Relaxed structures from a DFT study of interstitial H near the interface of monoclinic ZrO2(001) on amorphous SiO2

They can include metastable forms and reference structures, such as a clean host or a free molecule. Learned potentials proposed many of the starting structures, and made any amorphous part.

A periodic cell (HO356Si78Zr100, charge -1), relaxed in HSE06:
535
Lattice="11.6852 11.6515 0 -11.4247 11.6515 0 0 0 26.6745" pbc="T T T"
O 0.541 4.122 0.095
O 2.889 8.709 0.125
O -3.538 8.906 0.12
O 8.02 8.9 0.135
O -8.066 11.425 0.109
O 3.49 11.425 0.098
O -0.816 13.499 0.143
O 0.678 15.778 0.092
O 3.019 20.368 0.13
O -0.949 1.843 0.157
O 1.174 6.808 0.23
O 1.312 18.466 0.236
O -5.187 15.839 0.35
O 6.371 15.843 0.357
O 0.592 9.386 0.525
O -8.626 13.954 0.541
O 2.935 13.957 0.539
O 0.724 21.042 0.54
O -1.83 5.355 0.553
O -3.909 11.932 0.646
O -1.689 17.008 0.559
Zr -5.795 11.495 0.685
Zr 5.752 11.495 0.71
O 7.643 11.923 0.676
O -6.097 7.099 0.818
O 5.454 7.089 0.847
Zr 3.532 6.83 1.036
Zr -1.47 9.082 1.003
Zr 3.669 18.485 1.022
Zr -1.342 20.738 1.021
Zr 0.806 2.251 1.284
Zr -3.717 4.516 1.293
Zr 0.939 13.905 1.274
Zr -3.587 16.169 1.281
Zr -2.227 12.448 1.436
Zr -6.639 14.872 1.43
Zr 4.917 14.874 1.434
Zr 9.324 12.447 1.458
Zr 0.134 5.637 1.62
Zr -9.122 10.19 1.592
Zr 2.441 10.188 1.582
Zr 0.271 17.293 1.625
Zr 6.868 8.049 1.71
Zr -4.691 8.055 1.696
O 3.67 4.92 1.799
O -10.211 11.978 1.826
O 1.344 11.977 1.808
O -3.034 14.362 1.848
O 3.806 16.584 1.801
O -5.638 9.821 1.911
O 5.935 9.818 1.929
O 8.519 14.36 1.859
O -0.825 7.419 2.04
O -0.689 19.075 2.053
O -1.36 10.79 2.426
O 10.196 10.79 2.442
O -5.921 13.12 2.389
O 5.641 13.125 2.393
O -3.764 6.223 2.493
O -3.627 17.868 2.491
O 0.909 3.82 2.587
O -8.248 8.453 2.612
O 3.312 8.455 2.607
O 1.046 15.472 2.582
O -2.859 8.734 2.744
O -0.634 1.758 2.794
O 1.744 6.323 2.818
O 8.697 8.734 2.763
O -7.659 11.051 2.823
O 3.912 11.057 2.796
O -0.503 13.411 2.779
O 1.872 17.977 2.834
O -5.063 15.686 2.865
O 6.493 15.695 2.876
O -1.148 5.165 3.256
O 1.255 9.827 3.284
O -3.23 12.218 3.31
O 8.337 12.227 3.347
O -7.866 14.524 3.266
O 3.699 14.532 3.264
O -1.006 16.823 3.263
O 1.384 21.478 3.305
O -5.622 7.656 3.525
O 5.953 7.659 3.55
Zr 2.652 4.654 3.744
Zr -11.212 11.658 3.714
Zr 0.356 11.663 3.697
Zr -4.215 13.966 3.739
Zr 2.789 16.306 3.746
Zr -1.981 7.037 3.75
Zr -6.67 9.437 3.789
Zr 4.904 9.45 3.804
Zr 7.335 13.972 3.756
Zr -1.844 18.692 3.76
Zr -2.814 10.398 4.123
Zr -7.425 12.72 4.06
Zr 4.141 12.713 4.061
Zr -0.611 3.393 4.203
Zr -5.182 5.748 4.212
Zr 1.786 8.011 4.152
Zr 8.714 10.395 4.157
Zr -0.475 15.045 4.195
Zr -5.059 17.389 4.202
Zr 1.918 19.664 4.171
O 2.083 12.454 4.432
O 4.364 5.429 4.502
O -4.834 10.113 4.499
O 6.721 10.137 4.524
O -9.472 12.439 4.458
O -2.487 14.71 4.546
O 4.5 17.079 4.525
O -2.619 3.066 4.559
O -0.237 7.597 4.597
O -0.096 19.264 4.615
O 1.308 3.672 5.145
O -0.938 10.663 5.068
O 10.613 10.659 5.09
O -5.532 12.988 5.063
O 6.018 13.012 5.065
O 1.436 15.336 5.138
O -3.147 17.632 5.147
O -3.28 5.996 5.154
O -7.891 8.335 5.197
O 3.66 8.324 5.183
O -0.299 1.479 5.394
O 2.099 6.121 5.441
O -2.51 8.456 5.41
O -7.119 10.809 5.392
O 4.427 10.822 5.368
O -0.173 13.138 5.378
O -4.748 15.446 5.424
O 6.811 15.477 5.436
O -2.375 20.094 5.423
O 2.233 17.781 5.452
O 1.34 9.05 5.91
O -3.208 11.418 5.95
O -7.806 13.721 5.943
O 3.732 13.733 5.93
O -0.974 4.437 5.996
O 8.345 11.379 6.018
O -0.845 16.083 5.995
O 1.505 20.708 5.957
O 6.006 6.588 6.09
O -5.551 6.669 6.088
Zr 1.608 1.749 6.342
Zr -5.21 11.054 6.34
Zr 1.73 13.4 6.331
Zr -3.002 4.096 6.405
Zr 3.964 6.417 6.426
Zr -0.612 8.685 6.386
Zr 6.336 11.05 6.447
Zr -2.873 15.736 6.394
Zr 4.092 18.071 6.428
Zr -0.482 20.34 6.404
Zr -1.444 12.077 6.743
Zr -6.07 14.431 6.75
Zr 5.46 14.449 6.736
Zr 0.784 5.11 6.824
Zr -3.79 7.415 6.83
Zr -8.421 9.741 6.787
Zr 3.112 9.73 6.753
Zr 10.112 12.07 6.764
Zr 0.911 16.761 6.829
Zr -3.669 19.027 6.819
O 6.675 9.097 7.027
O 2.084 11.528 7.035
O -9.384 11.542 7.091
O 4.4 4.57 7.179
O -4.762 9.21 7.15
O -2.369 13.917 7.183
O 9.197 13.916 7.185
O 4.545 16.249 7.195
O -0.137 6.913 7.276
O -0.003 18.569 7.289
O -0.622 10.374 7.67
O -5.182 12.725 7.691
O 6.369 12.825 7.663
O -0.452 22.023 7.684
O 1.655 3.394 7.758
O -2.913 5.729 7.811
O -7.525 8.039 7.808
O 4.011 8.026 7.797
O 1.781 15.047 7.751
O -2.78 17.351 7.807
O 4.588 10.621 7.916
O 0.124 1.295 8.012
O -6.712 10.605 7.979
O 0.233 12.955 8.002
O -4.337 15.311 8.033
O 7.246 15.334 8.044
O 2.478 5.957 8.073
O -2.109 8.258 8.085
O 2.613 17.615 8.085
O -1.981 19.911 8.094
O 1.966 9.362 8.506
H 6.625 10.806 8.513
O -2.553 11.747 8.551
O 9.041 11.745 8.594
O -7.113 14.115 8.585
O 4.435 14.107 8.574
O 2.157 21.034 8.552
O -0.316 4.751 8.664
O -4.839 7.103 8.726
O 6.725 7.108 8.702
O -0.186 16.403 8.665
Zr 5.807 9.012 8.925
Zr -10.449 11.208 8.937
Zr 1.123 11.211 8.915
Zr 3.357 4.257 9.02
Zr -5.829 8.89 8.994
Zr -3.444 13.558 8.95
Zr 8.123 13.568 8.956
Zr 3.498 15.882 9.023
Zr -1.223 6.582 9.125
Zr -1.097 18.225 9.135
Zr 4.958 12.202 9.284
Zr -6.685 12.267 9.321
Zr 0.167 2.935 9.423
Zr -2.098 9.938 9.382
Zr 9.451 9.923 9.425
Zr 0.294 14.578 9.415
Zr -4.383 5.266 9.476
Zr 2.54 7.648 9.463
Zr -4.263 16.94 9.46
Zr 2.65 19.27 9.492
O -8.691 11.915 9.711
O 2.882 11.897 9.684
O -4.092 9.612 9.781
O -1.825 2.464 9.94
O -1.704 14.099 9.935
O -6.272 16.612 9.904
O 5.288 16.592 9.915
O 0.546 7.175 9.958
O 7.557 9.383 9.964
O 0.683 18.815 9.971
O -0.224 10.24 10.226
O -0.091 21.875 10.246
O -4.793 12.519 10.291
O 6.822 12.534 10.299
O 2.159 14.865 10.345
O 2.034 3.222 10.353
O -7.105 7.814 10.433
O 4.451 7.857 10.425
O -2.405 17.07 10.434
O -2.526 5.439 10.454
O 0.486 0.998 10.622
O -6.354 10.313 10.566
O 5.253 10.349 10.557
O 0.627 12.652 10.598
O -4.02 14.98 10.572
O 7.547 14.992 10.581
O 2.873 5.657 10.665
O 3.008 17.286 10.685
O -1.766 7.978 10.791
O -1.603 19.584 10.836
O 2.128 8.948 11.117
O -7.069 13.291 11.111
O 4.519 13.27 11.075
O -2.513 11.057 11.18
O 9.051 11.05 11.208
O 2.262 20.567 11.154
O -0.207 3.924 11.304
O -0.084 15.571 11.296
Zr 2.512 12.863 11.533
Zr -2.262 3.672 11.645
Zr 4.759 6.024 11.649
O -4.794 6.202 11.59
Zr -9.074 12.874 11.587
Zr -2.135 15.323 11.63
O -4.662 17.886 11.589
Zr 0.126 8.339 11.742
Zr 7.165 10.498 11.712
Zr -4.423 10.553 11.658
Zr 4.892 17.617 11.677
Zr -5.245 13.892 11.823
Zr 6.32 13.862 11.82
Zr 0.259 19.961 11.781
Zr -7.677 9.543 11.935
Zr 3.884 9.556 11.894
Zr -0.709 11.645 11.875
Zr 10.849 11.633 11.9
Zr 1.582 4.651 12.065
Zr 1.706 16.274 12.073
O -3.946 8.85 12.436
O -8.508 11.233 12.372
O 3.059 11.238 12.369
Zr -3.066 7.114 12.452
O -6.379 15.543 12.53
O 5.182 15.524 12.539
Zr -2.932 18.761 12.501
O 1.485 6.964 12.598
O 7.697 8.874 12.611
O 1.617 18.576 12.618
O -0.464 9.929 12.727
O -0.311 21.569 12.749
O 2.578 2.933 12.904
O 7.387 12.335 12.945
O -4.178 12.354 12.927
O -1.728 13.307 12.879
O 9.837 13.297 12.897
O 2.716 14.561 12.882
O 4.017 7.826 13.042
O -7.534 7.786 13.052
O -6.058 10.621 13.137
O 5.502 10.599 13.139
O 7.82 14.742 13.084
O -3.744 14.756 13.084
O -1.972 16.634 13.142
O -2.11 4.986 13.153
O -0.978 7.13 13.242
O -10.733 12.271 13.247
O 0.812 12.279 13.22
O 3.327 5.487 13.296
O 3.456 17.099 13.32
O -0.837 18.773 13.3
Si 2.74 6.971 13.611
O 4.937 13.253 13.633
Si -7.381 14.791 13.58
Si 4.171 14.762 13.577
Si 2.875 18.587 13.628
O 0.497 4.857 13.68
O -6.621 13.278 13.651
Si -3.131 13.381 13.693
Si 8.429 13.37 13.703
O 0.621 16.473 13.691
Si -0.867 5.639 13.981
Si -0.736 17.264 14.001
O 1.588 9.889 14.31
Si -6.372 11.729 14.271
Si 5.184 11.71 14.269
O 1.734 21.52 14.323
O -3.387 7.016 14.445
Si -10.737 11.323 14.541
Si 0.815 11.348 14.523
O -3.259 18.592 14.487
O 2.309 7.472 15.095
O 10.869 11.039 15.13
O -0.686 11.069 15.121
O -7.635 11.206 15.09
O 3.926 11.18 15.093
O 4.074 15.193 15.089
O -7.454 15.252 15.084
O 2.45 19.101 15.109
O -3.223 13.354 15.319
O 8.33 13.353 15.33
O -5.283 11.909 15.439
O 6.266 11.908 15.442
O -1.029 5.416 15.584
Si 1.638 8.867 15.579
O -0.908 17.02 15.6
Si 1.79 20.5 15.595
O 9.103 9.1 15.688
O -2.475 9.156 15.688
O -9.943 11.978 15.815
O 1.622 12.009 15.787
Si -3.219 7.711 15.872
Si -3.081 19.32 15.898
O 0.107 8.73 16.065
Si -1.087 9.842 16.108
O 0.266 20.372 16.097
Si -0.95 21.461 16.118
Si -8.626 11.189 16.344
Si 2.919 11.199 16.334
Si -4.524 13.042 16.284
Si 7.024 13.042 16.288
O -4.669 7.908 16.538
O -5.422 14.388 16.521
O 6.125 14.389 16.524
Si -6.811 15.244 16.549
Si 4.729 15.234 16.548
O 6.898 7.893 16.563
O -8.994 9.637 16.698
O 2.522 9.656 16.697
O 4.77 5.152 16.921
O 4.87 16.805 16.883
Si -1.18 5.865 17.124
O -2.411 6.903 17.052
Si -1.046 17.478 17.14
O -2.276 18.517 17.081
O -7.927 14.583 17.503
O 3.626 14.593 17.53
O 0.188 6.576 17.617
O -1.2 10.424 17.595
O 10.335 10.395 17.601
O -8.005 11.936 17.62
O 3.542 11.946 17.61
O 0.325 18.19 17.617
O -6.902 7.727 17.72
O 4.654 7.734 17.727
O -4.196 12.404 17.733
O 7.35 12.409 17.739
Si -5.403 8.358 17.884
Si 6.154 8.36 17.897
Si 4.232 6.193 18.043
O -5.188 9.95 17.989
O 6.374 9.952 17.986
Si 4.36 17.836 18.028
O -1.418 4.697 18.269
O 2.649 6.085 18.265
O -1.279 16.316 18.289
O 2.784 17.736 18.289
Si -8.345 13.318 18.397
Si 3.204 13.317 18.407
O 1.511 1.679 18.747
Si -4.471 11.171 18.775
Si 7.082 11.174 18.779
O 1.635 13.325 18.76
Si 1.198 6.435 18.86
Si 1.326 18.078 18.871
Si -1.413 10.712 19.153
Si 10.136 10.71 19.155
O -4.858 7.74 19.294
O 6.69 7.754 19.315
O 5.154 17.353 19.346
O 4.999 5.729 19.383
O -3.019 10.807 19.42
O 8.533 10.817 19.429
O -0.631 12.071 19.531
O 10.928 12.07 19.503
Si -0.75 4.41 19.75
O 1.265 7.805 19.693
O -7.422 13.388 19.704
O 4.126 13.373 19.715
O 1.375 19.46 19.686
O 0.629 5.262 19.819
Si -0.615 16.053 19.776
O 0.759 16.913 19.841
Si 0.391 1.477 19.902
O -5.54 11.52 19.935
O 6.01 11.511 19.94
Si 0.524 13.123 19.924
O -0.388 2.873 20.048
O -0.732 9.527 20.029
O -0.611 21.186 20.046
Si -5.372 6.471 20.15
O -0.247 14.521 20.09
Si 6.176 6.486 20.174
O -4.134 5.483 20.395
O -4.012 17.144 20.407
O -9.73 10.201 20.515
O 1.83 10.201 20.518
Si 0.711 9.018 20.575
Si 0.834 20.671 20.579
Si -6.587 12.463 20.721
Si 4.97 12.455 20.73
O -1.723 4.843 20.973
O -1.598 16.496 20.987
O -10.241 12.637 21.249
O 1.324 12.631 21.266
Si -3.183 5.019 21.612
O -6.048 6.865 21.578
O 5.517 6.878 21.609
Si -9.338 11.324 21.631
Si 2.225 11.317 21.641
O 3.827 11.641 21.585
O -7.736 11.651 21.57
O -5.615 13.424 21.567
O 5.946 13.418 21.569
Si -3.059 16.674 21.623
O 0.553 8.579 22.13
O -6.166 15.913 22.103
O 5.393 15.906 22.095
O 0.687 20.231 22.135
O -3.659 15.259 22.209
O 7.903 15.258 22.204
Si -5.168 14.686 22.446
Si 6.394 14.683 22.445
Si 5.086 5.76 22.7
O -3.197 6.202 22.745
Si 5.216 17.408 22.681
O -3.072 17.852 22.761
O -9.8 10.696 23.075
O 1.764 10.684 23.082
O 3.595 5.885 23.246
O 3.727 17.531 23.233
Si 0.778 9.425 23.49
Si 0.906 21.086 23.492
O -5.481 5.914 23.949
O -0.644 9.933 24.04
O -5.358 14.142 23.967
O 6.207 14.146 23.968
O -5.351 17.555 23.971
O -0.519 21.588 24.04
Si -4.069 6.66 24.053
Si -3.942 18.307 24.071
O -4.32 8.232 24.308
O 7.227 8.227 24.329
O -1.195 12.365 24.436
O 10.349 12.363 24.449
O -0.208 2.999 24.525
O 1.731 4.703 24.462
O -0.08 14.66 24.518
O 1.866 16.353 24.457
O -3.155 10.48 24.562
O 8.395 10.473 24.575
Si 3.24 5.202 24.681
O 1.357 8.49 24.673
O -7.877 13.108 24.68
O 3.688 13.115 24.677
Si 3.376 16.853 24.672
O 1.487 20.158 24.68
O -0.738 5.526 24.85
Si -1.636 10.865 24.888
Si 9.913 10.861 24.898
O -0.601 17.189 24.853
Si -6.598 14.102 24.985
Si 4.968 14.107 24.988
O -7.25 15.57 25.029
O 4.316 15.575 25.027
Si 0.347 4.382 25.163
Si 0.482 16.04 25.16
Si -0.356 1.621 25.313
Si -0.22 13.279 25.301
O -3.305 6.079 25.358
Si -4.169 9.481 25.354
Si 7.382 9.478 25.372
O -3.17 17.729 25.374
O 1.282 12.733 25.74
O -5.499 10.281 25.772
O 6.055 10.277 25.797
O -10.28 12.719 25.751
O 3.59 17.886 25.838
O 3.461 6.229 25.85
Si -1.772 6.256 25.854
Si -1.634 17.913 25.863
O -1.33 7.768 26.088
Si -8.646 12.753 26.068
Si 2.916 12.758 26.062
O -1.192 19.425 26.1
Si 1.391 8.291 26.275
Si 1.521 19.951 26.282
O -6.164 13.508 26.443
O 5.397 13.511 26.448
O -1.5 10.848 26.504
O 10.054 10.843 26.514
